Relaxed structures: Fr2YInI6

In Fr2YInI6, every Y atom was replaced by Sc, La or Lu. Each began in the structure of Fr2YInI6, and the atoms and the lattice relaxed within its symmetry.

Fr2YInI6 (Fm-3m), relaxed in LDA+SOC (VASP):
{"group": "Fm-3m", "cell": {"a": 12.219}, "sites": [["Fr", "8c", 0.25, 0.25, 0.25], ["I", "24e", 0, 0, 0.2414], ["In", "4b", 0, 0, 0.5], ["Y", "4a", 0, 0, 0]]}

Fr2YInI6 (Fm-3m), relaxed in SOGGA11 (VASP):
{"group": "Fm-3m", "cell": {"a": 13.769}, "sites": [["Fr", "8c", 0.25, 0.25, 0.25], ["I", "24e", 0, 0, 0.2248], ["In", "4b", 0, 0, 0.5], ["Y", "4a", 0, 0, 0]]}

Fr2YInI6 (Fm-3m), relaxed in r2SCAN+D3(BJ)-ATM (our DFT code):
{"group": "Fm-3m", "cell": {"a": 12.579}, "sites": [["Fr", "8c", 0.25, 0.25, 0.25], ["I", "24e", 0, 0, 0.2392], ["In", "4b", 0, 0, 0.5], ["Y", "4a", 0, 0, 0]]}

Fr2YInI6 (Fm-3m), relaxed in HSE06 (VASP):
{"group": "Fm-3m", "cell": {"a": 12.743}, "sites": [["Fr", "8c", 0.25, 0.25, 0.25], ["I", "24e", 0, 0, 0.2365], ["In", "4b", 0, 0, 0.5], ["Y", "4a", 0, 0, 0]]}

Fr2ScInI6 (Fm-3m), relaxed in PBEsol (our DFT code):
{"group": "Fm-3m", "cell": {"a": 12.17}, "sites": [["Fr", "8c", 0.25, 0.25, 0.25], ["I", "24e", 0, 0, 0.2348], ["In", "4b", 0, 0, 0.5], ["Sc", "4a", 0, 0, 0]]}

Fr2ScInI6 (Fm-3m), relaxed in SOGGA11 (VASP):
{"group": "Fm-3m", "cell": {"a": 13.581}, "sites": [["Fr", "8c", 0.25, 0.25, 0.25], ["I", "24e", 0, 0, 0.2179], ["In", "4b", 0, 0, 0.5], ["Sc", "4a", 0, 0, 0]]}

Fr2ScInI6 (Fm-3m), relaxed in r2SCAN+D3(BJ)-ATM (our DFT code):
{"group": "Fm-3m", "cell": {"a": 12.296}, "sites": [["Fr", "8c", 0.25, 0.25, 0.25], ["I", "24e", 0, 0, 0.2345], ["In", "4b", 0, 0, 0.5], ["Sc", "4a", 0, 0, 0]]}

Fr2ScInI6 (Fm-3m), relaxed in HSE06 (VASP):
{"group": "Fm-3m", "cell": {"a": 12.467}, "sites": [["Fr", "8c", 0.25, 0.25, 0.25], ["I", "24e", 0, 0, 0.2317], ["In", "4b", 0, 0, 0.5], ["Sc", "4a", 0, 0, 0]]}

Fr2LaInI6 (Fm-3m), relaxed in PBEsol (our DFT code):
{"group": "Fm-3m", "cell": {"a": 12.718}, "sites": [["Fr", "8c", 0.25, 0.25, 0.25], ["I", "24e", 0, 0, 0.2444], ["In", "4b", 0, 0, 0.5], ["La", "4a", 0, 0, 0]]}

Fr2LaInI6 (Fm-3m), relaxed in SOGGA11 (VASP):
{"group": "Fm-3m", "cell": {"a": 13.982}, "sites": [["Fr", "8c", 0.25, 0.25, 0.25], ["I", "24e", 0, 0, 0.2312], ["In", "4b", 0, 0, 0.5], ["La", "4a", 0, 0, 0]]}

Fr2LaInI6 (Fm-3m), relaxed in r2SCAN+D3(BJ)-ATM (our DFT code):
{"group": "Fm-3m", "cell": {"a": 12.848}, "sites": [["Fr", "8c", 0.25, 0.25, 0.25], ["I", "24e", 0, 0, 0.2444], ["In", "4b", 0, 0, 0.5], ["La", "4a", 0, 0, 0]]}

Fr2LaInI6 (Fm-3m), relaxed in HSE06 (VASP):
{"group": "Fm-3m", "cell": {"a": 13.023}, "sites": [["Fr", "8c", 0.25, 0.25, 0.25], ["I", "24e", 0, 0, 0.2416], ["In", "4b", 0, 0, 0.5], ["La", "4a", 0, 0, 0]]}

Fr2LuInI6 (Fm-3m), relaxed in PBEsol (our DFT code):
{"group": "Fm-3m", "cell": {"a": 12.359}, "sites": [["Fr", "8c", 0.25, 0.25, 0.25], ["I", "24e", 0, 0, 0.2375], ["In", "4b", 0, 0, 0.5], ["Lu", "4a", 0, 0, 0]]}

Fr2LuInI6 (Fm-3m), relaxed in LDA+SOC (VASP):
{"group": "Fm-3m", "cell": {"a": 12.124}, "sites": [["Fr", "8c", 0.25, 0.25, 0.25], ["I", "24e", 0, 0, 0.2393], ["In", "4b", 0, 0, 0.5], ["Lu", "4a", 0, 0, 0]]}

Fr2LuInI6 (Fm-3m), relaxed in SOGGA11 (VASP):
{"group": "Fm-3m", "cell": {"a": 13.708}, "sites": [["Fr", "8c", 0.25, 0.25, 0.25], ["I", "24e", 0, 0, 0.2225], ["In", "4b", 0, 0, 0.5], ["Lu", "4a", 0, 0, 0]]}

Fr2LuInI6 (Fm-3m), relaxed in r2SCAN+D3(BJ)-ATM (our DFT code):
{"group": "Fm-3m", "cell": {"a": 12.48}, "sites": [["Fr", "8c", 0.25, 0.25, 0.25], ["I", "24e", 0, 0, 0.237], ["In", "4b", 0, 0, 0.5], ["Lu", "4a", 0, 0, 0]]}

Fr2LuInI6 (Fm-3m), relaxed in HSE06 (VASP):
{"group": "Fm-3m", "cell": {"a": 12.668}, "sites": [["Fr", "8c", 0.25, 0.25, 0.25], ["I", "24e", 0, 0, 0.2351], ["In", "4b", 0, 0, 0.5], ["Lu", "4a", 0, 0, 0]]}

Fr2ScInI6 (Fm-3m), held on the lattice of Fr2YInI6, relaxed in r2SCAN (our DFT code):
{"group": "Fm-3m", "cell": {"a": 12.675}, "sites": [["Fr", "8c", 0.25, 0.25, 0.25], ["I", "24e", 0, 0, 0.2305], ["In", "4b", 0, 0, 0.5], ["Sc", "4a", 0, 0, 0]]}

Fr2ScInI6 (Fm-3m), held on the lattice of Fr2YInI6, relaxed in PBEsol (our DFT code):
{"group": "Fm-3m", "cell": {"a": 12.451}, "sites": [["Fr", "8c", 0.25, 0.25, 0.25], ["I", "24e", 0, 0, 0.2318], ["In", "4b", 0, 0, 0.5], ["Sc", "4a", 0, 0, 0]]}

Fr2ScInI6 (Fm-3m), held on the lattice of Fr2YInI6, relaxed in SOGGA11 (VASP):
{"group": "Fm-3m", "cell": {"a": 13.769}, "sites": [["Fr", "8c", 0.25, 0.25, 0.25], ["I", "24e", 0, 0, 0.2154], ["In", "4b", 0, 0, 0.5], ["Sc", "4a", 0, 0, 0]]}

Fr2ScInI6 (Fm-3m), held on the lattice of Fr2YInI6, relaxed in r2SCAN+D3(BJ)-ATM (our DFT code):
{"group": "Fm-3m", "cell": {"a": 12.578}, "sites": [["Fr", "8c", 0.25, 0.25, 0.25], ["I", "24e", 0, 0, 0.2316], ["In", "4b", 0, 0, 0.5], ["Sc", "4a", 0, 0, 0]]}

Fr2ScInI6 (Fm-3m), held on the lattice of Fr2YInI6, relaxed in HSE06 (VASP):
{"group": "Fm-3m", "cell": {"a": 12.743}, "sites": [["Fr", "8c", 0.25, 0.25, 0.25], ["I", "24e", 0, 0, 0.2286], ["In", "4b", 0, 0, 0.5], ["Sc", "4a", 0, 0, 0]]}
